Relaxed crystal structures

CaAg8Cd3Zn12Ga8S32 (P1), relaxed in r2SCANh:
{"group": "P1", "cell": {"a": 12.211, "b": 12.203, "c": 12.252, "alpha": 66.3, "beta": 98.7, "gamma": 63.42}, "sites": [["Ag", "1a", 0.5002, 0.4962, 0.9982], ["Ag", "1a", 0.4968, 0.9151, 0.093], ["Ag", "1a", -0.0031, 0.5009, 0.4948], ["Ag", "1a", -0.0022, 0.9131, 0.5932], ["Ag", "1a", 0.4977, 0.9978, 0.4937], ["Ag", "1a", 0.499, 0.4134, 0.594], ["Ag", "1a", -0.0032, 0.995, 0.9998], ["Ag", "1a", -0.0031, 0.4152, 0.0921], ["Ca", "1a", 0.618, 0.758, 0.8801], ["Cd", "1a", 0.1259, 0.752, 0.3758], ["Cd", "1a", 0.6219, 0.2542, 0.3767], ["Cd", "1a", 0.1259, 0.2494, 0.8777], ["Zn", "1a", 0.3679, 0.1785, 0.6997], ["Zn", "1a", 0.621, 0.1699, 0.9597], ["Zn", "1a", 0.8757, 0.7518, 0.1297], ["Zn", "1a", 0.8701, 0.1735, 0.2048], ["Zn", "1a", 0.1212, 0.1696, 0.4592], ["Zn", "1a", 0.3685, 0.7518, 0.6228], ["Zn", "1a", 0.371, 0.6731, 0.2039], ["Zn", "1a", 0.6204, 0.6702, 0.4601], ["Zn", "1a", 0.8734, 0.2512, 0.6283], ["Zn", "1a", 0.8721, 0.6712, 0.7034], ["Zn", "1a", 0.1205, 0.6707, 0.9588], ["Zn", "1a", 0.3709, 0.2537, 0.1244], ["Ga", "1a", 0.7442, 0.9259, 0.3255], ["Ga", "1a", 0.747, 1.0022, 0.7564], ["Ga", "1a", 0.2401, 0.9242, 0.8242], ["Ga", "1a", 0.2476, 0.9994, 0.259], ["Ga", "1a", 0.7473, 0.4213, 0.8261], ["Ga", "1a", 0.7512, 0.4958, 0.2668], ["Ga", "1a", 0.2445, 0.4244, 0.3252], ["Ga", "1a", 0.2477, 0.4988, 0.7593], ["S", "1a", 0.4236, 0.3081, 0.7697], ["S", "1a", 0.5628, 0.0737, 0.1313], ["S", "1a", 0.3136, 0.0534, 0.8632], ["S", "1a", 0.1963, 0.8075, 0.994], ["S", "1a", 0.919, 0.7545, 0.3177], ["S", "1a", 0.5571, 1.0128, 0.6939], ["S", "1a", 0.7935, 0.982, 0.9539], ["S", "1a", 0.7091, 0.7087, 0.1173], ["S", "1a", 0.9237, 0.3079, 0.27], ["S", "1a", 0.0609, 0.0741, 0.6295], ["S", "1a", 0.8097, 0.0587, 0.365], ["S", "1a", 0.6982, 0.8071, 0.4925], ["S", "1a", 0.4059, 0.7512, 0.8124], ["S", "1a", 0.0614, 0.9995, 0.2062], ["S", "1a", 0.2954, 0.9818, 0.4546], ["S", "1a", 0.1999, 0.7119, 0.5992], ["S", "1a", 0.4232, 0.8076, 0.27], ["S", "1a", 0.5636, 0.5721, 0.6323], ["S", "1a", 0.3126, 0.5555, 0.3651], ["S", "1a", 0.1949, 0.3095, 0.4907], ["S", "1a", 0.9204, 0.2471, 0.8195], ["S", "1a", 0.5634, 0.4993, 0.2064], ["S", "1a", 0.7972, 0.4803, 0.4606], ["S", "1a", 0.7036, 0.2142, 0.6002], ["S", "1a", 0.9225, 0.8076, 0.7694], ["S", "1a", 0.0631, 0.5732, 0.1311], ["S", "1a", 0.8152, 0.5523, 0.8638], ["S", "1a", 0.6984, 0.3066, 0.9931], ["S", "1a", 0.4165, 0.2535, 0.3145], ["S", "1a", 0.0635, 0.4957, 0.7067], ["S", "1a", 0.295, 0.4832, 0.9541], ["S", "1a", 0.2026, 0.212, 0.1008]]}

Ag8Cd3Zn12BeGa8S32 (P1), relaxed in r2SCANh:
{"group": "P1", "cell": {"a": 12.113, "b": 12.104, "c": 12.131, "alpha": 66.46, "beta": 99, "gamma": 63.64}, "sites": [["Ag", "1a", 0.5002, 0.4962, 0.9982], ["Ag", "1a", 0.5161, 0.8884, 0.1053], ["Ag", "1a", 0.0066, 0.4775, 0.5136], ["Ag", "1a", 0.0077, 0.8984, 0.6066], ["Ag", "1a", 0.5071, 0.9795, 0.5211], ["Ag", "1a", 0.505, 0.3958, 0.6057], ["Ag", "1a", 0.0059, 0.9899, 1], ["Ag", "1a", -0.0065, 0.4075, 0.0923], ["Be", "1a", 0.627, 0.74, 0.8855], ["Cd", "1a", 0.1262, 0.7372, 0.3906], ["Cd", "1a", 0.632, 0.2337, 0.3891], ["Cd", "1a", 0.1275, 0.2403, 0.889], ["Zn", "1a", 0.3829, 0.1474, 0.7221], ["Zn", "1a", 0.6261, 0.1556, 0.9711], ["Zn", "1a", 0.8707, 0.738, 0.1312], ["Zn", "1a", 0.8771, 0.1578, 0.2144], ["Zn", "1a", 0.1261, 0.1564, 0.4711], ["Zn", "1a", 0.3842, 0.7379, 0.643], ["Zn", "1a", 0.3756, 0.6593, 0.2158], ["Zn", "1a", 0.6272, 0.6554, 0.4691], ["Zn", "1a", 0.8747, 0.2396, 0.6357], ["Zn", "1a", 0.8695, 0.6621, 0.7199], ["Zn", "1a", 0.1288, 0.6526, 0.9735], ["Zn", "1a", 0.3786, 0.2356, 0.1402], ["Ga", "1a", 0.7511, 0.9065, 0.3387], ["Ga", "1a", 0.7546, 0.976, 0.7775], ["Ga", "1a", 0.2594, 0.9075, 0.8401], ["Ga", "1a", 0.2531, 0.9842, 0.2708], ["Ga", "1a", 0.7425, 0.42, 0.8372], ["Ga", "1a", 0.7486, 0.4885, 0.2591], ["Ga", "1a", 0.251, 0.4083, 0.3393], ["Ga", "1a", 0.2529, 0.4834, 0.7725], ["S", "1a", 0.4286, 0.2914, 0.781], ["S", "1a", 0.5683, 0.0562, 0.1434], ["S", "1a", 0.3163, 0.0449, 0.8815], ["S", "1a", 0.2055, 0.7926, 1.0024], ["S", "1a", 0.92, 0.7332, 0.3263], ["S", "1a", 0.5779, 0.9507, 0.7454], ["S", "1a", 0.8042, 0.9679, 0.9693], ["S", "1a", 0.6998, 0.6986, 0.0838], ["S", "1a", 0.9297, 0.2934, 0.2789], ["S", "1a", 0.0722, 0.0574, 0.6464], ["S", "1a", 0.8206, 0.0385, 0.3778], ["S", "1a", 0.7012, 0.7934, 0.5055], ["S", "1a", 0.4467, 0.7441, 0.8322], ["S", "1a", 0.0673, 0.9817, 0.2163], ["S", "1a", 0.3006, 0.9682, 0.4673], ["S", "1a", 0.2134, 0.6958, 0.6174], ["S", "1a", 0.4297, 0.7958, 0.2775], ["S", "1a", 0.5661, 0.5594, 0.6396], ["S", "1a", 0.3158, 0.5436, 0.3772], ["S", "1a", 0.2075, 0.2888, 0.5095], ["S", "1a", 0.9154, 0.2506, 0.8235], ["S", "1a", 0.5643, 0.482, 0.2167], ["S", "1a", 0.7983, 0.4701, 0.4582], ["S", "1a", 0.7075, 0.1908, 0.6164], ["S", "1a", 0.932, 0.7924, 0.7819], ["S", "1a", 0.0685, 0.5565, 0.1438], ["S", "1a", 0.7869, 0.5713, 0.8734], ["S", "1a", 0.7004, 0.295, 1.0046], ["S", "1a", 0.4248, 0.232, 0.3339], ["S", "1a", 0.0619, 0.4888, 0.7189], ["S", "1a", 0.3051, 0.4658, 0.9695], ["S", "1a", 0.2045, 0.2009, 0.1138]]}
